Relaxed crystal structures

Tm2GeTe4 (Fd-3m), relaxed in r2SCAN+rVV10:
{"group": "Fd-3m", "origin": 2, "cell": {"a": 12.437}, "sites": [["Tm", "16c", 0, 0, 0], ["Ge", "8b", 0.375, 0.375, 0.375], ["Te", "32e", 0.2432, 0.2432, 0.2432]]}

Tm2GeTe4 (P2/c), relaxed in r2SCAN+rVV10:
{"group": "P2/c", "cell": {"a": 7.445, "b": 8.52, "c": 7.359, "beta": 109.44}, "sites": [["Tm", "2e", 0, 0.3744, 0.25], ["Tm", "2e", 0, 0.8714, 0.25], ["Ge", "2f", 0.5, 0.1462, 0.25], ["Te", "4g", 0.2514, 0.3756, 0.0032], ["Te", "4g", 0.2545, 0.8775, -0.0006]]}

Tm2GeTe4 (C2/m), relaxed in r2SCAN+rVV10:
{"group": "C2/m", "cell": {"a": 7.374, "b": 12.835, "c": 14.196, "beta": 99.98}, "sites": [["Ge", "2a", 0, 0, 0], ["Ge", "4g", 0, 0.321, 0], ["Tm", "8j", 0.7525, 0.3363, 0.2518], ["Tm", "4h", 0.5, 0.3346, 0.5], ["Te", "4i", 0.3689, 0, 0.1268], ["Te", "8j", 0.3763, 0.3305, 0.1218], ["Te", "4i", 0.1211, 0, 0.3747], ["Te", "8j", 0.1259, 0.3311, 0.3753]]}

Tm2GeTe4 (Pnma), relaxed in r2SCAN+rVV10:
{"group": "Pnma", "cell": {"a": 13.459, "b": 4.236, "c": 15.668}, "sites": [["Ge", "4c", 0.8247, 0.25, 0.6876], ["Tm", "4c", 0.414, 0.25, 0.089], ["Tm", "4c", 0.451, 0.25, 0.6019], ["Te", "4c", 0.2039, 0.25, 0.1773], ["Te", "4c", 0.1316, 0.25, 0.46], ["Te", "4c", 0.5257, 0.25, 0.7858], ["Te", "4c", 0.3993, 0.25, 0.4208]]}

Tm2GeTe4 (P2/c), relaxed in r2SCAN+rVV10:
{"group": "P2/c", "cell": {"a": 7.355, "b": 17.165, "c": 7.361, "beta": 109.44}, "sites": [["Tm", "2e", 0, 0.0629, 0.25], ["Tm", "2e", 0, 0.3091, 0.25], ["Tm", "2e", 0, 0.8126, 0.25], ["Tm", "2f", 0.5, 0.187, 0.25], ["Ge", "2e", 0, 0.5443, 0.25], ["Ge", "2f", 0.5, 0.44, 0.25], ["Te", "4g", 0.2494, 0.4378, 0.4998], ["Te", "4g", 0.2514, 0.0629, 0.9985], ["Te", "4g", 0.2533, 0.3129, 0.0017], ["Te", "4g", 0.2548, 0.1861, 0.5041]]}

Tm2GeTe4 (P2), relaxed in r2SCAN+rVV10:
{"group": "P2", "cell": {"a": 7.36, "b": 12.847, "c": 7.371, "beta": 109.34}, "sites": [["Tm", "1d", 0.5, 0, 0.5], ["Te", "2e", 0.246, -0.0019, 0.7485], ["Tm", "1b", 0, 0.1659, 0.5], ["Tm", "1c", 0.5, 0.1655, 0], ["Te", "2e", 0.2471, 0.1659, 0.2475], ["Tm", "1d", 0.5, 0.3326, 0.5], ["Te", "2e", 0.2473, 0.3312, 0.7516], ["Tm", "1c", 0.5, 0.4951, 0], ["Te", "2e", 0.2533, 0.5016, 0.2537], ["Tm", "1a", 0, 0.6627, 0], ["Ge", "1d", 0.5, 0.6634, 0.5], ["Te", "2e", 0.252, 0.665, 0.7483], ["Ge", "1b", 0, 0.8343, 0.5], ["Ge", "1c", 0.5, 0.8089, 0], ["Te", "2e", 0.2497, 0.83, 0.2494]]}

Tm2GeTe4 (P1), relaxed in r2SCAN+rVV10:
{"group": "P1", "cell": {"a": 7.406, "b": 42.664, "c": 7.369, "alpha": 90, "beta": 109.4, "gamma": 90.01}, "sites": [["Tm", "1a", 0.5, 0, 0.5], ["Te", "1a", 0.2475, -0.0011, 0.7481], ["Te", "1a", 0.7511, -0.0012, 0.2477], ["Tm", "1a", 0.0012, 0.0496, 0.4948], ["Tm", "1a", 0.5026, 0.0493, -0.0032], ["Te", "1a", 0.247, 0.0495, 0.2423], ["Te", "1a", 0.7566, 0.0498, 0.7493], ["Tm", "1a", 0.5007, 0.099, 0.4954], ["Te", "1a", 0.2502, 0.0991, 0.7463], ["Te", "1a", 0.7517, 0.0993, 0.2449], ["Tm", "1a", 0.5001, 0.1498, -0.0049], ["Te", "1a", 0.2502, 0.1495, 0.2464], ["Te", "1a", 0.7504, 0.1495, 0.7442], ["Tm", "1a", 0.0003, 0.1993, -0.0046], ["Tm", "1a", 0.5002, 0.1996, 0.4953], ["Te", "1a", 0.2472, 0.1994, 0.7421], ["Te", "1a", 0.7531, 0.1994, 0.2485], ["Tm", "1a", 0.5002, 0.2492, -0.0046], ["Te", "1a", 0.2491, 0.2494, 0.246], ["Te", "1a", 0.7513, 0.2494, 0.7449], ["Tm", "1a", 0.0001, 0.2998, -0.0046], ["Te", "1a", 0.2513, 0.2996, 0.7449], ["Te", "1a", 0.749, 0.2996, 0.246], ["Tm", "1a", 0.0002, 0.3494, 0.4955], ["Tm", "1a", 0.5002, 0.3498, -0.0045], ["Te", "1a", 0.2531, 0.3495, 0.2487], ["Te", "1a", 0.7472, 0.3495, 0.7423], ["Tm", "1a", 0.0002, 0.3992, -0.0045], ["Te", "1a", 0.2505, 0.3995, 0.7444], ["Te", "1a", 0.75, 0.3995, 0.2467], ["Tm", "1a", 0.0003, 0.45, 0.4955], ["Te", "1a", 0.2505, 0.4497, 0.2444], ["Te", "1a", 0.7501, 0.4497, 0.7466], ["Tm", "1a", 0.0004, 0.4998, -0.0045], ["Tm", "1a", 0.5004, 0.4995, 0.4954], ["Te", "1a", 0.2534, 0.4997, 0.7488], ["Te", "1a", 0.7475, 0.4997, 0.2423], ["Tm", "1a", 0.0007, 0.5494, 0.4956], ["Te", "1a", 0.2516, 0.5496, 0.245], ["Te", "1a", 0.7494, 0.5496, 0.7458], ["Tm", "1a", 0.5006, 0.6001, 0.4954], ["Te", "1a", 0.2497, 0.6, 0.7461], ["Te", "1a", 0.7512, 0.5998, 0.2441], ["Tm", "1a", 0.0009, 0.6499, 0.4945], ["Tm", "1a", 0.5021, 0.6496, -0.0035], ["Te", "1a", 0.2482, 0.6496, 0.2408], ["Te", "1a", 0.7548, 0.6493, 0.7505], ["Tm", "1a", 0.4996, 0.6991, 0.4999], ["Te", "1a", 0.249, 0.7002, 0.7498], ["Te", "1a", 0.7488, 0.7003, 0.2454], ["Ge", "1a", 0.0472, 0.7536, 0.4972], ["Ge", "1a", 0.5435, 0.7531, -0.0089], ["Te", "1a", 0.2595, 0.751, 0.2543], ["Te", "1a", 0.7548, 0.7502, 0.748], ["Ge", "1a", 0.0258, 0.804, -0.013], ["Ge", "1a", 0.5254, 0.7943, 0.4886], ["Te", "1a", 0.2618, 0.8009, 0.7501], ["Te", "1a", 0.7613, 0.7991, 0.2505], ["Ge", "1a", 0.0546, 0.8495, 0.4946], ["Ge", "1a", 0.5592, 0.8496, 0.0036], ["Te", "1a", 0.26, 0.8496, 0.246], ["Te", "1a", 0.7649, 0.8496, 0.7549], ["Ge", "1a", 0.0261, 0.8952, -0.0128], ["Ge", "1a", 0.5251, 0.9049, 0.4883], ["Te", "1a", 0.262, 0.8982, 0.7504], ["Te", "1a", 0.7612, 0.9, 0.2504], ["Ge", "1a", 0.0475, 0.9457, 0.4973], ["Ge", "1a", 0.5436, 0.9458, -0.0089], ["Te", "1a", 0.2597, 0.9482, 0.2541], ["Te", "1a", 0.7546, 0.9488, 0.7481]]}

Tm2GeTe4 (P4122), relaxed in r2SCAN+rVV10:
{"group": "P4_122", "cell": {"a": 8.528, "c": 12.097}, "sites": [["Ge", "4a", 0, 0.2637, 0], ["Tm", "4a", 0, 0.7417, 0], ["Tm", "4b", 0.5, 0.7454, 0], ["Te", "8d", 0.002, 0.7518, 0.2528], ["Te", "8d", 0.5071, 0.2495, 0.2511]]}

Tm2GeTe4 (Pc), relaxed in r2SCAN+rVV10:
{"group": "Pc", "cell": {"a": 7.382, "b": 34.228, "c": 7.379, "beta": 109.66}, "sites": [["Tm", "2a", 0.0005, 0.0317, 0.0005], ["Te", "2a", 0.2512, 0.0312, 0.7501], ["Te", "2a", 0.7497, 0.0312, 0.2509], ["Tm", "2a", 0.0004, 0.0937, 0.5005], ["Tm", "2a", 0.5005, 0.0935, 0.0005], ["Te", "2a", 0.2543, 0.0937, 0.2544], ["Te", "2a", 0.7467, 0.0937, 0.7467], ["Tm", "2a", 0.0006, 0.1557, 0.0006], ["Te", "2a", 0.2508, 0.156, 0.7497], ["Te", "2a", 0.7501, 0.156, 0.2512], ["Tm", "2a", 0.5003, 0.2189, 0.0005], ["Te", "2a", 0.2501, 0.2188, 0.2513], ["Te", "2a", 0.7505, 0.2187, 0.7494], ["Tm", "2a", 0, 0.2813, 0], ["Tm", "2a", 0.5008, 0.2811, 0.5009], ["Te", "2a", 0.2457, 0.2805, 0.7444], ["Te", "2a", 0.7549, 0.2806, 0.2561], ["Tm", "2a", 0.4976, 0.3416, 0.0026], ["Te", "2a", 0.2505, 0.344, 0.2528], ["Te", "2a", 0.7469, 0.3442, 0.7515], ["Ge", "2a", 0.0182, 0.4131, -0.0147], ["Ge", "2a", 0.5195, 0.4114, 0.4831], ["Te", "2a", 0.25, 0.4074, 0.7544], ["Te", "2a", 0.7486, 0.4068, 0.2521], ["Ge", "2a", 0.019, 0.4675, 0.4829], ["Ge", "2a", 0.5174, 0.4613, -0.0134], ["Te", "2a", 0.2492, 0.4693, 0.2507], ["Te", "2a", 0.7508, 0.4681, 0.7534]]}

Tm2Ge3Te6 (C2), relaxed in r2SCAN+rVV10:
{"group": "C2", "cell": {"a": 7.395, "b": 13.006, "c": 7.346, "beta": 109.17}, "sites": [["Tm", "2b", 0, 0.5, 0.5], ["Tm", "2a", 0, 0.6601, 0], ["Ge", "2b", 0, 0.1868, 0.5], ["Ge", "2a", 0, 0.3613, 0], ["Ge", "2b", 0, 0.8069, 0.5], ["Te", "4c", 0.2496, -0.0005, 0.754], ["Te", "4c", 0.2513, 0.1649, 0.2543], ["Te", "4c", 0.248, 0.3301, 0.747]]}

Tm2GeTe4 (P2/c), relaxed in r2SCAN+rVV10:
{"group": "P2/c", "cell": {"a": 7.36, "b": 34.25, "c": 7.357, "beta": 109.43}, "sites": [["Tm", "2e", 0, 0.0317, 0.25], ["Tm", "2e", 0, 0.1559, 0.25], ["Tm", "2e", 0, 0.2814, 0.25], ["Tm", "2e", 0, 0.9062, 0.25], ["Tm", "2f", 0.5, 0.0935, 0.25], ["Tm", "2f", 0.5, 0.2188, 0.25], ["Tm", "2f", 0.5, 0.3417, 0.25], ["Tm", "2f", 0.5, 0.7189, 0.25], ["Ge", "2e", 0, 0.4134, 0.25], ["Ge", "2e", 0, 0.5333, 0.25], ["Ge", "2f", 0.5, 0.4606, 0.25], ["Ge", "2f", 0.5, 0.5883, 0.25], ["Te", "4g", 0.2457, 0.2806, 0.9946], ["Te", "4g", 0.248, 0.4686, 0.4989], ["Te", "4g", 0.2512, 0.156, 0.9985], ["Te", "4g", 0.2489, 0.2188, 0.5017], ["Te", "4g", 0.2514, 0.0313, -0.0013], ["Te", "4g", 0.251, 0.3442, 0.5018], ["Te", "4g", 0.2513, 0.407, 0.0009], ["Te", "4g", 0.2535, 0.0938, 0.5035]]}
